Relaxed structures from a DFT study of gaseous WF2(OH); name: difluoro(hydroxo)tungsten

They can include metastable forms and fragments. An ion may have rearranged or come apart. Learned potentials proposed many of the starting structures.

The neutral form of WF2(OH) (2 F, 1 H, 1 O and 1 W atoms, quartet), relaxed in ωB97X-D3(BJ):
5
pbc="F F F"
W -0.415 0.109 0.286
F -1.646 1.36 -0.4
F -0.369 -0.342 2.116
O 0.78 -0.746 -0.903
H 1.649 -0.381 -1.1

The cation of WF2(OH) (2 F, 1 H, 1 O and 1 W atoms, charge +1, singlet), relaxed in ωB97X-D3(BJ):
5
pbc="F F F"
W -0.304 0.277 0.344
F -1.421 1.541 -0.255
F -0.218 -0.055 2.1
O 0.696 -0.631 -0.784
H 1.248 -1.132 -1.404

The anion of WF2(OH) (2 F, 1 H, 1 O and 1 W atoms, charge -1, triplet), relaxed in ωB97X-D3(BJ):
5
pbc="F F F"
W -0.381 0.095 0.269
F -1.639 1.391 -0.377
F -0.296 -0.342 2.135
O 0.749 -0.832 -0.977
H 1.567 -0.313 -1.05
